Relaxed structures from a DFT study of S on Cu's site at the 1/2⟨110⟩ edge dislocation in Cu (Fm-3m)

They can include metastable forms and reference structures, such as a clean host or a free molecule. Learned potentials proposed many of the starting structures, and made any amorphous part.

The defect in the perfect supercell (Cu287S), relaxed in PBEsol with the first 48 atoms held:
288
Lattice="20.1574 0 0 10.0787 18.5157 0 0 0 8.7284" pbc="T T T"
Cu 5.039 6.172 0
Cu 7.559 6.172 0
Cu 10.079 6.172 0
Cu 12.598 6.172 0
Cu 8.819 2.057 0.727
Cu 16.378 8.229 0.727
Cu 18.898 8.229 0.727
Cu 21.417 8.229 0.727
Cu 18.898 14.401 0.727
Cu 7.559 4.115 1.455
Cu 10.079 4.115 1.455
Cu 17.638 10.287 1.455
Cu 20.157 10.287 1.455
Cu 8.819 0 2.182
Cu 6.299 6.172 2.182
Cu 8.819 6.172 2.182
Cu 11.339 6.172 2.182
Cu 18.898 12.344 2.182
Cu 15.118 8.229 2.91
Cu 17.638 8.229 2.91
Cu 20.157 8.229 2.91
Cu 22.677 8.229 2.91
Cu 8.819 4.115 3.637
Cu 18.898 10.287 3.637
Cu 5.039 6.172 4.364
Cu 7.559 6.172 4.364
Cu 10.079 6.172 4.364
Cu 12.598 6.172 4.364
Cu 8.819 2.057 5.092
Cu 16.378 8.229 5.092
Cu 18.898 8.229 5.092
Cu 21.417 8.229 5.092
Cu 18.898 14.401 5.092
Cu 7.559 4.115 5.819
Cu 10.079 4.115 5.819
Cu 17.638 10.287 5.819
Cu 20.157 10.287 5.819
Cu 8.819 0 6.546
Cu 6.299 6.172 6.546
Cu 8.819 6.172 6.546
Cu 11.339 6.172 6.546
Cu 18.898 12.344 6.546
Cu 15.118 8.229 7.274
Cu 17.638 8.229 7.274
Cu 20.157 8.229 7.274
Cu 22.677 8.229 7.274
Cu 8.819 4.115 8.001
Cu 18.898 10.287 8.001
Cu 0.011 0.022 0.004
Cu 2.523 0.004 0
Cu 5.041 0.003 0
Cu 7.56 0.001 0
Cu 10.078 0 0.001
Cu 12.594 0 0.002
Cu 15.111 0 0.002
Cu 17.62 0.02 0.006
Cu 15.117 6.173 0
Cu 22.677 6.173 -0.001
Cu 7.557 12.338 0.004
Cu 10.083 12.341 0.001
Cu 20.157 12.343 0
Cu 22.675 12.342 -0.001
Cu 25.191 12.337 0.001
Cu 1.262 2.064 0.726
Cu 3.782 2.059 0.727
Cu 6.3 2.059 0.727
Cu 11.336 2.057 0.73
Cu 13.853 2.056 0.731
Cu 16.371 2.063 0.729
Cu 18.895 2.062 0.728
Cu 6.3 8.228 0.729
Cu 8.819 8.227 0.73
Cu 11.338 8.228 0.729
Cu 13.857 8.23 0.728
Cu 23.938 8.23 0.728
Cu 8.82 14.379 0.743
Cu 11.358 14.39 0.733
Cu 13.868 14.4 0.726
Cu 16.384 14.402 0.726
Cu 21.414 14.399 0.726
Cu 23.929 14.398 0.729
Cu 26.438 14.387 0.734
Cu 2.52 4.115 1.453
Cu 5.041 4.115 1.455
Cu 12.597 4.115 1.456
Cu 15.116 4.115 1.456
Cu 17.637 4.119 1.453
Cu 20.156 4.119 1.452
Cu 7.559 10.283 1.457
Cu 10.079 10.284 1.457
Cu 12.598 10.286 1.455
Cu 15.12 10.286 1.454
Cu 22.676 10.285 1.454
Cu 25.196 10.284 1.455
Cu 10.091 16.461 1.474
Cu 12.604 16.459 1.456
Cu 15.122 16.46 1.456
Cu 17.64 16.459 1.455
Cu 20.157 16.458 1.454
Cu 22.674 16.457 1.455
Cu 25.191 16.456 1.456
Cu 27.701 16.459 1.476
Cu 1.261 0.004 2.182
Cu 3.784 0.003 2.182
Cu 6.301 0.001 2.183
Cu 11.335 0 2.184
Cu 13.85 -0.001 2.184
Cu 16.373 0.002 2.184
Cu 18.895 0.015 2.196
Cu 3.779 6.172 2.182
Cu 13.857 6.172 2.182
Cu 16.377 6.174 2.181
Cu 18.897 6.174 2.18
Cu 21.416 6.173 2.18
Cu 8.819 12.339 2.188
Cu 11.342 12.34 2.185
Cu 13.862 12.343 2.18
Cu 16.38 12.344 2.181
Cu 21.417 12.342 2.181
Cu 23.934 12.341 2.182
Cu 26.453 12.337 2.185
Cu 2.522 2.059 2.909
Cu 5.04 2.059 2.91
Cu 7.558 2.058 2.91
Cu 10.076 2.057 2.91
Cu 12.594 2.058 2.912
Cu 15.113 2.058 2.911
Cu 17.633 2.063 2.909
Cu 20.158 2.064 2.909
Cu 5.04 8.229 2.91
Cu 7.56 8.228 2.911
Cu 10.079 8.228 2.911
Cu 12.598 8.229 2.911
Cu 10.085 14.399 2.907
Cu 12.608 14.4 2.912
Cu 15.124 14.402 2.907
Cu 17.64 14.402 2.909
Cu 20.157 14.4 2.908
Cu 22.673 14.399 2.908
Cu 25.189 14.397 2.914
Cu 27.712 14.396 2.907
Cu 3.781 4.116 3.637
Cu 6.301 4.115 3.637
Cu 11.337 4.115 3.638
Cu 13.856 4.115 3.637
Cu 16.375 4.119 3.635
Cu 18.896 4.117 3.634
Cu 21.418 4.119 3.635
Cu 6.298 10.283 3.638
Cu 8.82 10.284 3.64
Cu 11.341 10.283 3.638
Cu 13.86 10.286 3.636
Cu 16.38 10.286 3.636
Cu 21.416 10.286 3.637
Cu 23.935 10.285 3.637
Cu 11.348 16.46 3.636
Cu 13.864 16.461 3.637
Cu 16.381 16.459 3.636
Cu 18.898 16.458 3.637
Cu 21.414 16.457 3.637
Cu 23.93 16.456 3.637
Cu 26.447 16.456 3.636
Cu 28.976 16.458 3.636
Cu 0.004 0.005 4.366
Cu 2.527 0.004 4.359
Cu 5.043 0.003 4.365
Cu 7.56 0.001 4.365
Cu 10.076 -0.001 4.364
Cu 12.592 -0.001 4.366
Cu 15.109 0.001 4.361
Cu 17.631 0.002 4.365
Cu 15.118 6.173 4.363
Cu 17.638 6.173 4.362
Cu 20.157 6.173 4.362
Cu 22.677 6.173 4.364
Cu 7.558 12.337 4.364
Cu 10.084 12.338 4.364
Cu 12.603 12.343 4.362
Cu 15.122 12.343 4.362
Cu 17.641 12.344 4.363
Cu 20.159 12.344 4.364
Cu 22.676 12.342 4.364
Cu 25.195 12.342 4.364
Cu 1.263 2.064 5.088
Cu 3.782 2.06 5.092
Cu 6.3 2.059 5.093
Cu 11.337 2.057 5.093
Cu 13.855 2.058 5.093
Cu 16.374 2.061 5.088
Cu 18.897 2.063 5.085
Cu 6.3 8.228 5.093
Cu 8.819 8.227 5.093
Cu 11.34 8.228 5.092
Cu 13.859 8.229 5.092
Cu 23.937 8.229 5.093
Cu 8.822 14.386 5.077
Cu 11.343 14.399 5.089
Cu 13.867 14.402 5.089
Cu 16.382 14.401 5.089
Cu 21.416 14.4 5.091
Cu 23.932 14.398 5.091
Cu 26.456 14.396 5.091
Cu 2.521 4.117 5.819
Cu 5.041 4.116 5.819
Cu 12.597 4.115 5.82
Cu 15.118 4.115 5.818
Cu 17.638 4.117 5.817
Cu 20.157 4.117 5.816
Cu 7.56 10.282 5.821
Cu 10.08 10.282 5.821
Cu 12.6 10.286 5.818
Cu 15.12 10.286 5.818
Cu 22.675 10.285 5.819
Cu 25.196 10.286 5.82
Cu 10.093 16.458 5.797
Cu 12.604 16.461 5.817
Cu 15.121 16.46 5.818
Cu 17.638 16.459 5.819
Cu 20.155 16.458 5.819
Cu 22.673 16.456 5.818
Cu 25.191 16.457 5.817
Cu 27.704 16.456 5.798
Cu 1.276 0.014 6.539
Cu 3.787 0.003 6.545
Cu 6.302 0.002 6.547
Cu 11.333 -0.001 6.547
Cu 13.849 0.001 6.547
Cu 16.358 0.011 6.54
Cu 18.897 0.022 6.53
Cu 3.778 6.171 6.546
Cu 13.859 6.171 6.546
Cu 16.378 6.173 6.545
Cu 18.898 6.174 6.544
Cu 21.416 6.173 6.545
Cu 8.821 12.339 6.546
Cu 11.345 12.338 6.545
Cu 13.863 12.345 6.543
Cu 16.381 12.344 6.543
Cu 21.416 12.342 6.546
Cu 23.935 12.342 6.546
Cu 26.455 12.338 6.548
Cu 2.525 2.064 7.272
Cu 5.041 2.059 7.274
Cu 7.56 2.058 7.274
Cu 10.077 2.057 7.275
Cu 12.594 2.057 7.277
Cu 15.111 2.061 7.276
Cu 17.633 2.06 7.272
Cu 20.159 2.062 7.269
Cu 5.039 8.227 7.274
Cu 7.559 8.227 7.276
Cu 10.079 8.228 7.275
Cu 12.6 8.229 7.274
Cu 10.096 14.381 7.266
Cu 12.605 14.401 7.271
Cu 15.123 14.401 7.272
Cu 17.639 14.401 7.272
Cu 20.156 14.4 7.273
Cu 22.675 14.399 7.273
Cu 25.193 14.397 7.273
Cu 27.706 14.38 7.269
Cu 3.782 4.117 8.001
Cu 6.301 4.115 8.001
Cu 11.337 4.114 8.002
Cu 13.855 4.115 8.002
Cu 16.376 4.118 7.999
Cu 18.897 4.119 7.998
Cu 21.417 4.118 7.998
Cu 6.299 10.283 8.004
Cu 8.82 10.282 8.004
Cu 11.34 10.283 8.003
Cu 13.861 10.286 8
Cu 16.38 10.287 8
Cu 21.416 10.286 8.001
Cu 23.934 10.284 8.001
Cu 11.367 16.461 8
Cu 13.866 16.46 8.001
Cu 16.38 16.46 8.001
Cu 18.898 16.458 8.001
Cu 21.415 16.457 8.001
Cu 23.929 16.456 8.001
Cu 26.428 16.456 8.001
S 28.975 16.455 8.002
Cu 17.637 6.173 8.727
Cu 20.157 6.174 8.726
Cu 12.606 12.34 8.726
Cu 15.122 12.344 8.725
Cu 17.64 12.344 8.727
